Relaxed structures from a DFT study of Sc on Rh's site at the top of the slip by 1/6[11-2] on (111) in Rh (Fm-3m)

They can include metastable forms and reference structures, such as a clean host or a free molecule. Learned potentials proposed many of the starting structures, and made any amorphous part.

A guest at one site (Rh119Sc), relaxed in r2SCAN with the slip held:
120
Lattice="8.0634 -4.6554 0 0 9.3109 0 -0.5913 1.2104 22.0072" pbc="T T T"
Rh 5.377 -1.553 1.063
Rh 1.345 0.776 1.063
Rh 4.03 0.776 1.066
Rh 6.719 0.776 1.063
Rh -0.002 3.105 1.066
Rh 2.687 3.104 1.064
Rh 5.377 3.104 1.066
Rh 1.344 5.432 1.063
Rh 4.032 5.432 1.062
Rh 6.72 5.431 1.063
Rh 0 7.759 1.062
Rh 2.688 7.758 1.067
Rh 4.03 -0.776 3.254
Rh 6.719 -0.775 3.26
Rh 0.001 1.553 3.253
Rh 2.688 1.552 3.264
Rh 5.374 1.553 3.253
Rh 1.345 3.878 3.254
Rh 4.031 3.878 3.253
Rh 6.72 3.879 3.259
Rh 0 6.207 3.256
Rh 2.688 6.207 3.26
Rh 5.376 6.207 3.255
Rh 1.345 8.535 3.253
Rh 5.389 -0.006 5.43
Rh 2.689 4.67 5.43
Rh -0.016 9.301 5.423
Rh 6.723 -2.332 5.455
Rh 2.689 0.001 5.456
Rh 1.346 2.328 5.456
Rh 4.031 2.327 5.455
Rh 6.716 2.322 5.452
Rh 0.006 4.653 5.453
Rh 5.37 4.655 5.452
Rh 1.343 6.988 5.455
Rh 4.033 6.99 5.453
Rh 5.378 -1.55 7.645
Rh 1.337 0.773 7.625
Rh 4.034 0.773 7.647
Rh 6.72 0.772 7.64
Rh 2.686 3.108 7.647
Rh 1.348 5.432 7.644
Rh 4.029 5.433 7.64
Rh 6.719 5.428 7.64
Rh -0.003 7.76 7.64
Rh 0.011 3.101 7.653
Rh 5.366 3.098 7.65
Rh 2.691 7.771 7.654
Rh 4.033 -0.796 9.841
Rh 6.716 -0.773 9.829
Rh -0.023 1.56 9.811
Rh 5.401 1.554 9.82
Rh 1.327 3.889 9.838
Rh 4.046 3.901 9.819
Rh 6.724 3.882 9.83
Rh 0.001 6.208 9.832
Rh 2.689 6.202 9.828
Rh 5.377 6.208 9.832
Rh 1.337 8.51 9.813
Sc 2.689 1.552 9.918
Rh 4.783 -1.901 12.12
Rh 7.475 -1.893 12.108
Rh 0.765 0.442 12.087
Rh 6.123 0.442 12.11
Rh 4.76 2.749 12.103
Rh 7.469 2.763 12.112
Rh 0.746 5.092 12.119
Rh 3.444 5.082 12.109
Rh 6.128 5.087 12.112
Rh 2.098 7.421 12.108
Rh 3.476 0.396 12.176
Rh 2.082 2.812 12.174
Rh 7.476 -3.444 14.291
Rh 3.438 -1.135 14.333
Rh 6.125 -1.119 14.297
Rh 2.097 1.211 14.296
Rh 4.791 1.216 14.313
Rh 7.47 1.214 14.3
Rh 0.735 3.545 14.333
Rh 3.448 3.54 14.312
Rh 6.133 3.541 14.3
Rh 2.094 5.864 14.296
Rh 4.786 5.862 14.301
Rh 0.756 8.198 14.291
Rh 6.129 -2.671 16.49
Rh 2.093 -0.341 16.495
Rh 4.786 -0.341 16.497
Rh 7.47 -0.341 16.491
Rh 0.752 1.984 16.495
Rh 3.44 1.986 16.493
Rh 6.129 1.99 16.496
Rh 2.097 4.315 16.497
Rh 4.787 4.314 16.495
Rh 7.472 4.314 16.49
Rh 0.752 6.643 16.49
Rh 3.439 6.639 16.491
Rh 4.784 -1.895 18.686
Rh 7.471 -1.892 18.687
Rh 0.752 0.434 18.684
Rh 3.441 0.434 18.687
Rh 6.128 0.434 18.687
Rh 2.097 2.762 18.686
Rh 4.784 2.763 18.686
Rh 7.473 2.763 18.686
Rh 0.752 5.09 18.686
Rh 3.441 5.09 18.686
Rh 6.129 5.09 18.688
Rh 2.096 7.417 18.688
Rh 7.472 -3.444 20.879
Rh 3.441 -1.117 20.88
Rh 6.129 -1.117 20.878
Rh 2.096 1.211 20.877
Rh 4.783 1.212 20.881
Rh 7.472 1.211 20.879
Rh 0.754 3.538 20.878
Rh 3.439 3.536 20.88
Rh 6.128 3.538 20.879
Rh 2.096 5.865 20.878
Rh 4.784 5.866 20.879
Rh 0.754 8.193 20.88

A guest at one site (Rh119Sc), relaxed in r2SCAN with the slip held:
120
Lattice="8.0634 -4.6554 0 0 9.3109 0 -0.5913 1.2104 22.0072" pbc="T T T"
Rh 5.375 -1.552 1.064
Rh 1.344 0.776 1.066
Rh 4.031 0.777 1.058
Rh 6.72 0.776 1.063
Rh 0 3.103 1.058
Rh 2.688 3.103 1.058
Rh 5.377 3.104 1.066
Rh 1.344 5.432 1.065
Rh 4.032 5.431 1.062
Rh 6.72 5.432 1.057
Rh 0.001 7.759 1.057
Rh 2.687 7.758 1.058
Rh 4.046 -0.784 3.233
Rh 1.345 3.896 3.232
Rh 6.705 3.871 3.232
Rh 6.726 -0.778 3.259
Rh 5.371 1.548 3.26
Rh 0.001 1.552 3.257
Rh 2.686 1.551 3.258
Rh 4.026 3.877 3.26
Rh -0.001 6.212 3.26
Rh 2.689 6.213 3.259
Rh 5.379 6.204 3.259
Rh 1.344 8.536 3.256
Rh 2.696 -0.005 5.438
Rh 1.345 2.339 5.438
Rh -0.01 9.303 5.431
Rh 6.73 -2.333 5.464
Rh 5.377 -0.004 5.451
Rh 4.022 2.322 5.465
Rh 6.717 2.327 5.452
Rh 0.002 4.658 5.453
Rh 2.686 4.659 5.451
Rh 5.374 4.653 5.451
Rh 1.345 6.994 5.464
Rh 4.034 6.985 5.454
Rh 5.374 -1.552 7.649
Rh 6.719 0.775 7.646
Rh 5.376 3.104 7.644
Rh 1.343 5.43 7.648
Rh 4.029 5.431 7.646
Rh 6.707 5.431 7.646
Rh -0.006 7.749 7.648
Sc 1.347 0.778 7.687
Rh 4.045 0.775 7.652
Rh -0.007 3.116 7.651
Rh 2.693 3.114 7.651
Rh 2.696 7.748 7.653
Rh 4.019 -0.767 9.831
Rh 6.714 -0.777 9.836
Rh 5.389 1.556 9.832
Rh 1.345 3.865 9.829
Rh 4.042 3.889 9.832
Rh 6.727 3.884 9.817
Rh 0 6.198 9.831
Rh 2.685 6.203 9.837
Rh 5.368 6.212 9.83
Rh -0.026 1.55 9.87
Rh 2.725 1.574 9.871
Rh 1.329 8.513 9.869
Rh 4.786 -1.892 12.114
Rh 7.469 -1.877 12.143
Rh 0.759 0.439 12.121
Rh 3.438 0.426 12.128
Rh 6.122 0.44 12.116
Rh 2.087 2.764 12.128
Rh 4.777 2.759 12.115
Rh 7.475 2.763 12.106
Rh 0.754 5.091 12.114
Rh 3.441 5.082 12.116
Rh 6.13 5.092 12.106
Rh 2.11 7.406 12.142
Rh 7.471 -3.447 14.301
Rh 3.443 -1.12 14.31
Rh 6.128 -1.115 14.301
Rh 2.096 1.21 14.304
Rh 4.784 1.211 14.302
Rh 7.471 1.212 14.296
Rh 0.752 3.541 14.309
Rh 3.441 3.538 14.302
Rh 6.129 3.539 14.296
Rh 2.098 5.865 14.301
Rh 4.786 5.864 14.296
Rh 0.75 8.193 14.301
Rh 6.127 -2.669 16.49
Rh 2.097 -0.342 16.492
Rh 4.784 -0.34 16.492
Rh 7.472 -0.34 16.49
Rh 0.753 1.986 16.491
Rh 3.441 1.987 16.49
Rh 6.129 1.987 16.489
Rh 2.096 4.314 16.491
Rh 4.785 4.314 16.49
Rh 7.471 4.313 16.488
Rh 0.752 6.642 16.491
Rh 3.441 6.64 16.491
Rh 4.785 -1.893 18.684
Rh 7.473 -1.893 18.682
Rh 0.752 0.435 18.682
Rh 3.439 0.435 18.685
Rh 6.129 0.435 18.685
Rh 2.095 2.761 18.683
Rh 4.784 2.762 18.684
Rh 7.473 2.763 18.684
Rh 0.753 5.09 18.683
Rh 3.441 5.089 18.685
Rh 6.128 5.09 18.683
Rh 2.097 7.417 18.685
Rh 7.473 -3.445 20.875
Rh 3.441 -1.118 20.876
Rh 6.127 -1.117 20.878
Rh 2.095 1.211 20.876
Rh 4.785 1.21 20.876
Rh 7.472 1.211 20.876
Rh 0.753 3.539 20.876
Rh 3.442 3.538 20.88
Rh 6.128 3.538 20.875
Rh 2.097 5.866 20.875
Rh 4.784 5.865 20.876
Rh 0.752 8.192 20.879

A guest at one site (Rh119Sc), relaxed in r2SCAN with the slip held:
120
Lattice="8.0634 -4.6554 0 0 9.3109 0 -0.5913 1.2104 22.0072" pbc="T T T"
Rh 4.047 0.767 1.036
Rh 1.344 5.45 1.035
Rh 6.704 5.422 1.036
Rh 5.38 -1.557 1.064
Rh 1.344 0.777 1.059
Rh 6.726 0.774 1.065
Rh 0 3.104 1.059
Rh 2.687 3.103 1.06
Rh 5.371 3.099 1.064
Rh 4.025 5.43 1.064
Rh -0.002 7.765 1.064
Rh 2.69 7.766 1.065
Rh -0.012 1.544 3.235
Rh 2.699 1.545 3.234
Rh 1.344 3.895 3.234
Rh 4.036 -0.775 3.258
Rh 6.729 -0.782 3.268
Rh 5.378 1.548 3.259
Rh 4.023 3.874 3.268
Rh 6.716 3.88 3.258
Rh 0.002 6.211 3.258
Rh 2.686 6.21 3.258
Rh 5.373 6.204 3.257
Rh 1.344 8.545 3.268
Rh 6.706 -2.327 5.457
Rh 2.696 -0.011 5.458
Rh 5.377 0 5.458
Sc 1.341 2.326 5.452
Rh 4.045 2.328 5.459
Rh 6.72 2.328 5.458
Rh -0.006 4.667 5.456
Rh 2.695 4.668 5.458
Rh 5.375 4.655 5.457
Rh 1.344 6.984 5.458
Rh 4.032 6.983 5.457
Rh -0.007 9.299 5.458
Rh 4.022 0.781 7.643
Rh 1.343 5.421 7.642
Rh 6.729 5.437 7.642
Rh 5.373 -1.547 7.652
Rh 1.344 0.765 7.677
Rh 6.716 0.774 7.653
Rh -0.008 3.108 7.677
Rh 2.698 3.11 7.673
Rh 5.378 3.107 7.653
Rh 4.035 5.43 7.653
Rh 0.002 7.755 7.652
Rh 2.685 7.756 7.654
Rh 4.025 -0.775 9.833
Rh -0.007 1.548 9.844
Rh 2.688 1.552 9.84
Rh 5.373 1.558 9.838
Rh 1.344 3.879 9.84
Rh 6.724 3.881 9.832
Rh -0.003 6.201 9.833
Rh 2.692 6.202 9.837
Rh 5.379 6.211 9.832
Rh 6.709 -0.764 9.868
Rh 4.043 3.886 9.868
Rh 1.351 8.519 9.868
Rh 4.785 -1.894 12.114
Rh 7.474 -1.893 12.123
Rh 0.754 0.435 12.123
Rh 3.442 0.433 12.12
Rh 6.126 0.434 12.118
Rh 2.095 2.761 12.115
Rh 4.786 2.762 12.125
Rh 7.471 2.763 12.114
Rh 0.753 5.092 12.119
Rh 3.44 5.091 12.124
Rh 6.129 5.09 12.112
Rh 2.094 7.416 12.117
Rh 7.471 -3.445 14.299
Rh 3.44 -1.118 14.297
Rh 6.127 -1.117 14.301
Rh 2.097 1.21 14.3
Rh 4.784 1.211 14.301
Rh 7.471 1.21 14.297
Rh 0.754 3.539 14.298
Rh 3.441 3.538 14.3
Rh 6.129 3.539 14.298
Rh 2.097 5.865 14.3
Rh 4.785 5.866 14.3
Rh 0.753 8.193 14.302
Rh 6.128 -2.669 16.488
Rh 2.097 -0.341 16.489
Rh 4.785 -0.342 16.489
Rh 7.474 -0.341 16.487
Rh 0.752 1.987 16.486
Rh 3.439 1.987 16.49
Rh 6.129 1.986 16.488
Rh 2.095 4.313 16.489
Rh 4.784 4.314 16.489
Rh 7.473 4.314 16.489
Rh 0.752 6.642 16.488
Rh 3.44 6.641 16.488
Rh 4.783 -1.894 18.68
Rh 7.472 -1.893 18.681
Rh 0.753 0.433 18.684
Rh 3.441 0.434 18.681
Rh 6.127 0.435 18.683
Rh 2.096 2.763 18.681
Rh 4.785 2.762 18.681
Rh 7.472 2.763 18.68
Rh 0.753 5.09 18.682
Rh 3.442 5.091 18.684
Rh 6.127 5.09 18.68
Rh 2.096 7.418 18.68
Rh 7.473 -3.445 20.869
Rh 3.44 -1.118 20.875
Rh 6.129 -1.117 20.87
Rh 2.096 1.21 20.87
Rh 4.785 1.21 20.877
Rh 7.472 1.21 20.869
Rh 0.753 3.539 20.878
Rh 3.44 3.539 20.87
Rh 6.128 3.538 20.875
Rh 2.097 5.865 20.87
Rh 4.784 5.866 20.878
Rh 0.753 8.195 20.878

A guest at one site (Rh119Sc), relaxed in r2SCAN with the slip held:
120
Lattice="8.0634 -4.6554 0 0 9.3109 0 -0.5913 1.2104 22.0072" pbc="T T T"
Rh 1.333 0.768 1.042
Rh 4.043 0.769 1.041
Rh 2.688 3.117 1.041
Rh 5.38 -1.551 1.063
Rh 6.722 0.772 1.063
Rh 0.01 3.098 1.072
Rh 5.366 3.098 1.073
Rh 1.346 5.435 1.062
Rh 4.029 5.434 1.062
Rh 6.717 5.428 1.062
Rh -0.004 7.76 1.062
Rh 2.688 7.77 1.073
Rh 4.038 -0.787 3.263
Rh 6.719 -0.776 3.262
Rh -0.015 1.552 3.26
Sc 2.688 1.553 3.261
Rh 5.391 1.552 3.263
Rh 1.336 3.891 3.261
Rh 4.04 3.892 3.262
Rh 6.72 3.879 3.262
Rh 0.001 6.207 3.262
Rh 2.688 6.207 3.262
Rh 5.375 6.207 3.262
Rh 1.337 8.523 3.261
Rh 6.718 -2.324 5.462
Rh 2.689 -0.015 5.484
Rh 5.366 0.005 5.452
Rh 1.333 2.335 5.484
Rh 4.041 2.333 5.485
Rh 6.721 2.331 5.462
Rh 2.688 4.645 5.451
Rh -0.004 4.655 5.461
Rh 5.379 4.655 5.462
Rh 1.346 6.981 5.462
Rh 4.03 6.98 5.462
Rh 0.009 9.317 5.451
Rh 5.369 -1.55 7.651
Rh 1.346 0.777 7.656
Rh 4.03 0.776 7.657
Rh 6.714 0.781 7.652
Rh -0.017 3.112 7.68
Rh 2.687 3.103 7.656
Rh 5.394 3.114 7.68
Rh 1.342 5.425 7.65
Rh 4.033 5.424 7.651
Rh 6.725 5.437 7.652
Rh 2.687 7.741 7.681
Rh 0.007 7.761 7.652
Rh 4.033 -0.776 9.842
Rh 6.72 -0.775 9.836
Rh 0 1.549 9.843
Rh 2.688 1.552 9.834
Rh 5.375 1.551 9.842
Rh 1.345 3.88 9.841
Rh 4.031 3.879 9.843
Rh 6.719 3.88 9.834
Rh 0.001 6.207 9.837
Rh 2.688 6.206 9.834
Rh 5.376 6.208 9.837
Rh 1.342 8.536 9.844
Rh 4.784 -1.894 12.116
Rh 7.472 -1.892 12.118
Rh 0.752 0.435 12.118
Rh 3.44 0.434 12.115
Rh 6.129 0.434 12.115
Rh 2.096 2.76 12.114
Rh 4.785 2.763 12.116
Rh 7.472 2.762 12.114
Rh 0.752 5.091 12.116
Rh 3.441 5.091 12.114
Rh 6.128 5.09 12.115
Rh 2.097 7.418 12.119
Rh 7.471 -3.445 14.297
Rh 3.44 -1.117 14.298
Rh 6.129 -1.117 14.298
Rh 2.096 1.211 14.295
Rh 4.784 1.211 14.298
Rh 7.472 1.21 14.297
Rh 0.754 3.538 14.295
Rh 3.439 3.537 14.295
Rh 6.128 3.538 14.297
Rh 2.097 5.865 14.296
Rh 4.785 5.866 14.297
Rh 0.753 8.193 14.298
Rh 6.128 -2.67 16.485
Rh 2.096 -0.343 16.488
Rh 4.785 -0.341 16.486
Rh 7.471 -0.341 16.487
Rh 0.753 1.986 16.485
Rh 3.439 1.987 16.485
Rh 6.129 1.986 16.485
Rh 2.097 4.314 16.485
Rh 4.785 4.314 16.488
Rh 7.471 4.314 16.485
Rh 0.753 6.643 16.485
Rh 3.44 6.642 16.485
Rh 4.784 -1.894 18.68
Rh 7.473 -1.893 18.675
Rh 0.753 0.434 18.675
Rh 3.439 0.434 18.675
Rh 6.129 0.434 18.682
Rh 2.096 2.763 18.682
Rh 4.784 2.763 18.675
Rh 7.472 2.762 18.68
Rh 0.753 5.089 18.675
Rh 3.441 5.089 18.675
Rh 6.128 5.09 18.682
Rh 2.097 7.419 18.682
Rh 7.457 -3.454 20.848
Rh 4.8 1.202 20.848
Rh 2.097 5.883 20.848
Rh 3.442 -1.11 20.877
Rh 6.133 -1.123 20.876
Rh 2.097 1.212 20.872
Rh 7.479 1.209 20.877
Rh 0.753 3.538 20.872
Rh 3.44 3.538 20.872
Rh 6.124 3.533 20.877
Rh 4.778 5.864 20.877
Rh 0.751 8.2 20.877

A guest at one site (Rh119Sc), relaxed in r2SCAN with the slip held:
120
Lattice="8.0634 -4.6554 0 0 9.3109 0 -0.5913 1.2104 22.0072" pbc="T T T"
Rh 5.376 -1.551 1.067
Sc 1.344 0.775 1.067
Rh 4.046 0.776 1.067
Rh 6.721 0.776 1.066
Rh -0.008 3.116 1.066
Rh 2.695 3.115 1.066
Rh 5.376 3.104 1.067
Rh 1.344 5.431 1.066
Rh 4.031 5.431 1.067
Rh 6.705 5.432 1.066
Rh -0.007 7.748 1.067
Rh 2.696 7.747 1.068
Rh 4.022 -0.771 3.256
Rh 6.715 -0.776 3.265
Rh -0.011 1.558 3.289
Rh 2.7 1.559 3.289
Rh 5.378 1.555 3.266
Rh 1.343 3.869 3.255
Rh 4.036 3.879 3.266
Rh 6.729 3.885 3.256
Rh 0.002 6.205 3.265
Rh 2.686 6.203 3.266
Rh 5.374 6.211 3.265
Rh 1.343 8.522 3.288
Rh 6.704 -2.319 5.488
Rh 2.688 0 5.465
Rh 5.371 0.005 5.461
Rh 1.344 2.327 5.465
Rh 4.047 2.337 5.489
Rh 6.726 2.329 5.461
Rh -0.002 4.649 5.459
Rh 2.69 4.649 5.46
Rh 5.38 4.66 5.46
Rh 1.344 6.965 5.488
Rh 4.025 6.985 5.46
Rh 0.001 9.312 5.465
Rh 5.375 -1.552 7.651
Rh 1.344 0.775 7.65
Rh 4.032 0.775 7.659
Rh 6.72 0.776 7.654
Rh 0.001 3.104 7.658
Rh 2.688 3.104 7.659
Rh 5.376 3.104 7.652
Rh 1.344 5.431 7.652
Rh 4.031 5.431 7.654
Rh 6.72 5.43 7.658
Rh -0.001 7.759 7.658
Rh 2.688 7.76 7.659
Rh 4.031 -0.778 9.834
Rh 6.719 -0.775 9.836
Rh 0.002 1.552 9.834
Rh 2.688 1.552 9.834
Rh 5.376 1.553 9.838
Rh 1.341 3.88 9.833
Rh 4.032 3.88 9.838
Rh 6.72 3.88 9.834
Rh 0.001 6.206 9.837
Rh 2.688 6.206 9.837
Rh 5.376 6.208 9.836
Rh 1.344 8.535 9.835
Rh 4.785 -1.893 12.113
Rh 7.473 -1.894 12.111
Rh 0.752 0.435 12.11
Rh 3.44 0.436 12.115
Rh 6.129 0.434 12.113
Rh 2.098 2.761 12.113
Rh 4.783 2.762 12.114
Rh 7.472 2.763 12.113
Rh 0.752 5.09 12.113
Rh 3.44 5.089 12.113
Rh 6.128 5.09 12.112
Rh 2.097 7.419 12.114
Rh 7.472 -3.445 14.293
Rh 3.441 -1.118 14.293
Rh 6.126 -1.116 14.296
Rh 2.096 1.211 14.293
Rh 4.785 1.21 14.294
Rh 7.472 1.211 14.293
Rh 0.753 3.538 14.293
Rh 3.443 3.54 14.298
Rh 6.128 3.538 14.293
Rh 2.096 5.866 14.292
Rh 4.783 5.866 14.293
Rh 0.753 8.192 14.296
Rh 6.129 -2.669 16.478
Rh 2.095 -0.342 16.479
Rh 4.785 -0.341 16.486
Rh 7.472 -0.342 16.479
Rh 0.753 1.987 16.486
Rh 3.44 1.987 16.479
Rh 6.128 1.986 16.484
Rh 2.096 4.314 16.479
Rh 4.784 4.314 16.487
Rh 7.473 4.314 16.479
Rh 0.753 6.643 16.486
Rh 3.44 6.642 16.484
Rh 4.789 -1.898 18.682
Rh 7.472 -1.894 18.677
Rh 0.753 0.435 18.677
Rh 3.456 0.426 18.653
Rh 6.135 0.433 18.682
Rh 2.096 2.762 18.677
Rh 4.78 2.758 18.682
Rh 7.47 2.769 18.682
Rh 0.753 5.108 18.653
Rh 3.434 5.088 18.682
Rh 6.113 5.081 18.653
Rh 2.098 7.424 18.682
Rh 7.461 -3.452 20.853
Rh 3.444 -1.117 20.875
Rh 6.138 -1.123 20.885
Rh 2.108 1.205 20.853
Rh 4.786 1.207 20.875
Rh 7.474 1.214 20.875
Rh 3.431 3.533 20.886
Rh 6.124 3.539 20.875
Rh 0.753 3.552 20.854
Rh 2.094 5.868 20.875
Rh 4.782 5.862 20.875
Rh 0.753 8.204 20.886
